Relaxed structures: Imm2 SrSi6N8(010) on R-3c Al2O3(01-12)

2 cells of SrSi6N8(010) on 3 of Al2O3(01-12), with [001] along [2-1-10]; the film is strained by −1.2% and −2.4% in the plane and +1.2% along its normal. The learned potential PET-MAD placed the film on the substrate, for up to three pairs of terminations. DFT then relaxed up to 6 Å on each side of the interface, with the rest of the substrate held and the rest of the film rigid, and the same atoms of each slab alone.

The interface (60 Al, 64 N, 90 O, 48 Si and 8 Sr atoms), relaxed in r2SCAN+rVV10:
270
Lattice="4.7491 0 0 0 15.3436 0 0 0 50.4" pbc="T T F"
O 3.141 1.017 7.551
O 3.983 3.575 7.553
O 3.141 6.132 7.551
O 3.983 8.689 7.553
O 3.141 11.246 7.551
O 3.983 13.803 7.553
Al 4.614 0.123 7.96
Al 2.51 2.68 7.96
Al 4.614 5.237 7.96
Al 2.51 7.795 7.96
Al 4.614 10.352 7.96
Al 2.51 12.909 7.96
O 0.93 1.597 8.466
O 1.445 4.154 8.466
O 0.93 6.712 8.466
O 1.445 9.268 8.466
O 0.93 11.826 8.466
O 1.445 14.383 8.466
Al 2.357 0.474 9.241
Al 0.019 3.032 9.242
Al 2.357 5.589 9.241
Al 0.019 8.146 9.242
Al 2.357 10.703 9.241
Al 0.019 13.261 9.242
O 3.11 2.291 9.69
O 4.014 4.849 9.691
O 3.11 7.406 9.69
O 4.014 9.964 9.691
O 3.11 12.521 9.69
O 4.014 15.078 9.691
O 1.638 0.562 10.967
O 0.736 3.118 10.967
O 1.638 5.676 10.967
O 0.736 8.232 10.967
O 1.638 10.791 10.967
O 0.736 13.347 10.967
Al 2.376 2.348 11.353
Al 4.748 4.905 11.354
Al 2.376 7.463 11.353
Al 4.748 10.02 11.354
Al 2.376 12.577 11.353
Al 4.748 15.134 11.354
O 3.829 1.233 12.061
O 3.295 3.791 12.061
O 3.829 6.348 12.061
O 3.295 8.905 12.061
O 3.829 11.462 12.061
O 3.295 14.02 12.061
Al 2.375 0.119 12.769
Al 0 2.676 12.769
Al 2.375 5.233 12.769
Al 0 7.79 12.769
Al 2.375 10.348 12.769
Al 0 12.905 12.769
O 1.647 1.909 13.124
O 0.727 4.466 13.124
O 1.647 7.023 13.124
O 0.727 9.58 13.124
O 1.647 12.138 13.124
O 0.727 14.695 13.124
O 3.102 0.206 14.469
O 4.022 2.763 14.469
O 3.102 5.32 14.469
O 4.022 7.878 14.469
O 3.102 10.435 14.469
O 4.022 12.992 14.469
Al 2.375 1.996 14.824
Al 0 4.553 14.824
Al 2.375 7.11 14.824
Al 0 9.668 14.824
Al 2.375 12.225 14.824
Al 0 14.782 14.824
O 0.92 0.881 15.533
O 1.454 3.438 15.533
O 0.92 5.996 15.533
O 1.454 8.553 15.533
O 0.92 11.11 15.533
O 1.454 13.667 15.533
Al 0 2.323 16.241
Al 2.375 4.881 16.241
Al 0 7.438 16.241
Al 2.375 9.995 16.241
Al 0 12.552 16.241
Al 2.375 15.11 16.241
O 3.102 1.556 16.596
O 4.022 4.114 16.596
O 3.102 6.671 16.596
O 4.022 9.228 16.596
O 3.102 11.785 16.596
O 4.022 14.343 16.596
O 0.727 2.411 17.941
O 1.647 4.968 17.941
O 0.727 7.525 17.941
O 1.647 10.082 17.941
O 0.727 12.64 17.941
O 1.647 15.197 17.941
Al 2.375 1.643 18.296
Al 0 4.201 18.296
Al 2.375 6.758 18.296
Al 0 9.315 18.296
Al 2.375 11.873 18.296
Al 0 14.43 18.296
O 3.807 0.532 19.014
O 3.285 3.092 19.008
O 3.832 5.632 18.98
O 3.319 8.208 18.997
O 3.84 10.767 19.006
O 3.288 13.309 18.984
Al 4.697 1.992 19.739
Al 2.382 4.53 19.739
Al 0.021 7.049 19.686
Al 2.436 9.657 19.73
Al 4.738 12.21 19.741
Al 2.347 14.725 19.701
O 1.569 1.193 20.059
O 0.725 3.783 20.125
O 1.668 6.289 20.089
O 0.82 8.863 20.057
O 1.653 11.459 20.104
O 0.701 13.966 20.105
O 4.106 7.119 21.333
O 3.883 2.127 21.403
O 3.293 9.802 21.394
O 2.985 14.767 21.375
O 3.13 4.667 21.463
O 4.003 12.348 21.459
Al 2.253 1.239 21.712
Al 2.517 6.365 21.737
Al 0.158 8.837 21.727
Al 4.689 3.881 21.824
Al 2.412 11.617 21.765
Al 4.584 14.038 21.773
O 1.182 2.661 22.524
O 1.698 7.772 22.516
O 1.242 10.33 22.499
O 0.697 0.062 22.553
O 1.093 5.256 22.945
O 1.426 12.839 22.948
Al 2.684 9.227 23.063
Al 4.487 1.506 23.202
O 2.859 0.9 23.291
O 4.271 8.533 23.338
Al 2.004 3.786 23.635
Al 2.098 14.592 23.559
Al 0.413 6.953 23.747
Al 0.55 11.377 23.779
O 3.805 3.472 23.865
O 3.559 11.037 24.015
O 3.743 13.987 24.267
O 3.642 6.319 24.471
N 4.311 1.289 25.218
N 1.353 10.461 25.212
N 1.8 2.867 25.263
N 1.36 7.509 25.301
N 1.791 15.152 25.385
Si 3.504 2.857 25.503
Si 3.046 10.542 25.597
Si 3.506 15.002 25.579
Si 3.047 7.304 25.674
N 3.685 8.943 25.725
Si 1.167 1.342 25.881
Si 0.673 8.987 25.937
N 3.902 3.549 26.957
N 3.515 11.417 26.956
N 3.88 14.494 27.119
Sr 0.977 5.296 27.204
N 3.455 6.632 27.17
Sr 1.151 12.973 27.191
Si 1.025 1.438 28.201
Si 0.897 9.111 28.238
Si 3.445 3.01 28.486
Si 3.323 10.704 28.485
Si 3.298 7.514 28.579
Si 3.443 15.203 28.562
N 3.996 9.114 28.746
N 4.135 1.44 28.762
N 1.743 0.022 28.895
N 1.749 2.876 28.855
N 1.621 7.725 28.937
N 1.635 10.544 28.862
N 4.101 3.902 29.828
N 4.05 11.547 29.843
N 4.08 14.375 29.94
N 4.029 6.728 29.953
N 1.701 12.947 30.045
N 1.698 5.286 30.054
Si 1.034 3.694 30.227
Si 0.987 11.367 30.239
Si 1.027 14.534 30.246
Si 0.974 6.86 30.266
Si 3.346 5.276 30.568
Si 3.346 12.947 30.568
Sr 3.483 1.442 31.737
N 1.322 3.022 31.737
N 1.322 7.53 31.737
Sr 3.483 9.113 31.737
N 1.322 10.694 31.737
N 1.322 15.202 31.737
Si 3.346 5.276 32.906
Si 3.346 12.947 32.906
Si 1.008 3.697 33.232
Si 1.008 6.855 33.232
Si 1.008 11.369 33.232
Si 1.008 14.527 33.232
N 1.703 5.276 33.431
N 1.703 12.948 33.431
N 4.064 3.857 33.574
N 4.066 6.694 33.574
N 4.064 11.529 33.574
N 4.066 14.365 33.574
N 1.692 0.022 34.588
N 1.69 2.86 34.59
N 1.692 7.693 34.588
N 1.69 10.531 34.59
N 4.077 1.44 34.731
N 4.077 9.112 34.731
Si 3.382 3.019 34.931
Si 3.384 7.532 34.931
Si 3.382 10.691 34.931
Si 3.384 15.204 34.931
Si 0.972 1.44 35.256
Si 0.972 9.111 35.256
N 3.697 3.695 36.426
Sr 1.108 5.277 36.426
N 3.696 6.858 36.426
N 3.697 11.366 36.426
Sr 1.108 12.949 36.426
N 3.696 14.529 36.426
Si 0.972 1.44 37.594
Si 0.972 9.111 37.594
Si 3.388 3.018 37.918
Si 3.387 7.533 37.918
Si 3.388 10.69 37.918
Si 3.387 15.204 37.918
N 4.079 1.439 38.117
N 4.079 9.111 38.117
N 1.692 0.019 38.252
N 1.692 2.861 38.252
N 1.692 7.691 38.252
N 1.692 10.533 38.252
N 4.06 3.859 39.282
N 4.059 6.691 39.282
N 4.06 11.531 39.282
N 4.059 14.363 39.282
N 1.692 5.275 39.461
N 1.692 12.947 39.461
Si 1.002 3.688 39.591
Si 1.002 6.864 39.59
Si 1.002 11.36 39.591
Si 1.002 14.536 39.59
Si 3.346 5.276 39.992
Si 3.346 12.948 39.992
N 1.341 2.967 41.099
N 1.34 7.591 41.097
N 1.341 10.638 41.099
N 1.34 15.262 41.097
Sr 3.498 1.444 41.199
Sr 3.498 9.115 41.199
Si 0.766 6.691 42.348
Si 0.766 14.363 42.348
Si 0.766 3.866 42.35
Si 3.323 5.277 42.402
Si 0.766 11.537 42.35
Si 3.323 12.949 42.402
N 1.63 5.28 42.785
N 1.63 12.951 42.785
N 3.972 3.75 42.872
N 3.973 6.803 42.869
N 3.972 11.422 42.872
N 3.973 14.475 42.869

The strained slab of Imm2 SrSi6N8(010) alone (64 N, 48 Si and 8 Sr atoms), relaxed in r2SCAN+rVV10:
120
Lattice="4.7491 0 0 0 15.3436 0 0 0 30.72" pbc="T T F"
N 1.594 2.973 6.565
N 1.594 7.602 6.564
N 1.594 10.645 6.564
N 1.594 15.274 6.564
N 4.005 1.452 6.663
N 4.005 9.123 6.663
Si 0.95 1.452 7.042
Si 0.95 9.123 7.042
Si 3.14 0.034 7.074
Si 3.14 2.869 7.074
Si 3.14 7.706 7.074
Si 3.14 10.541 7.074
Sr 1.132 5.288 8.212
Sr 1.132 12.96 8.212
N 3.705 3.772 8.335
N 3.705 6.803 8.334
N 3.705 11.444 8.335
N 3.705 14.474 8.334
Si 0.966 1.452 9.432
Si 0.967 9.123 9.432
Si 3.378 3.044 9.835
Si 3.378 7.531 9.835
Si 3.378 10.716 9.835
Si 3.377 15.203 9.835
N 4.064 1.451 9.976
N 4.064 9.123 9.976
N 1.686 0.038 10.154
N 1.686 2.865 10.154
N 1.686 7.71 10.154
N 1.686 10.537 10.154
N 4.066 3.865 11.187
N 4.066 6.709 11.186
N 4.066 11.537 11.186
N 4.066 14.381 11.186
N 1.705 5.287 11.322
N 1.705 12.959 11.322
Si 1.014 3.704 11.517
Si 1.014 6.871 11.517
Si 1.014 11.376 11.517
Si 1.014 14.543 11.517
Si 3.347 5.287 11.847
Si 3.347 12.959 11.847
Sr 3.483 1.453 13.016
N 1.322 3.033 13.016
N 1.323 7.542 13.016
Sr 3.483 9.125 13.016
N 1.322 10.705 13.016
N 1.323 15.214 13.016
Si 3.347 5.287 14.185
Si 3.347 12.959 14.185
Si 1.008 3.708 14.511
Si 1.009 6.867 14.511
Si 1.008 11.38 14.511
Si 1.009 14.538 14.511
N 1.704 5.287 14.709
N 1.704 12.959 14.709
N 4.065 3.869 14.853
N 4.067 6.705 14.853
N 4.065 11.541 14.853
N 4.067 14.377 14.853
N 1.692 0.033 15.867
N 1.691 2.871 15.868
N 1.692 7.705 15.867
N 1.691 10.543 15.868
N 4.078 1.452 16.01
N 4.078 9.123 16.01
Si 3.383 3.031 16.21
Si 3.384 7.544 16.21
Si 3.383 10.703 16.21
Si 3.384 15.216 16.21
Si 0.972 1.451 16.535
Si 0.972 9.123 16.535
N 3.697 3.706 17.705
Sr 1.109 5.289 17.704
N 3.697 6.869 17.705
N 3.697 11.378 17.705
Sr 1.109 12.961 17.704
N 3.697 14.541 17.705
Si 0.972 1.451 18.873
Si 0.972 9.123 18.873
Si 3.389 3.03 19.197
Si 3.388 7.544 19.197
Si 3.389 10.702 19.197
Si 3.388 15.216 19.197
N 4.08 1.45 19.395
N 4.08 9.122 19.395
N 1.692 0.031 19.531
N 1.693 2.872 19.531
N 1.692 7.703 19.531
N 1.693 10.544 19.531
N 4.06 3.871 20.561
N 4.06 6.703 20.561
N 4.06 11.543 20.561
N 4.06 14.375 20.561
N 1.692 5.287 20.739
N 1.692 12.959 20.739
Si 1.002 3.7 20.869
Si 1.002 6.875 20.869
Si 1.002 11.371 20.869
Si 1.002 14.547 20.869
Si 3.347 5.288 21.271
Si 3.347 12.959 21.271
N 1.342 2.978 22.378
N 1.341 7.602 22.375
N 1.342 10.65 22.378
N 1.341 15.274 22.375
Sr 3.498 1.455 22.478
Sr 3.498 9.127 22.478
Si 0.766 3.877 23.629
Si 0.766 6.702 23.627
Si 0.766 11.549 23.629
Si 0.766 14.374 23.627
Si 3.324 5.289 23.681
Si 3.324 12.961 23.681
N 1.631 5.291 24.064
N 3.974 6.815 24.148
N 1.631 12.963 24.064
N 3.974 14.487 24.148
N 3.972 3.762 24.151
N 3.972 11.434 24.151
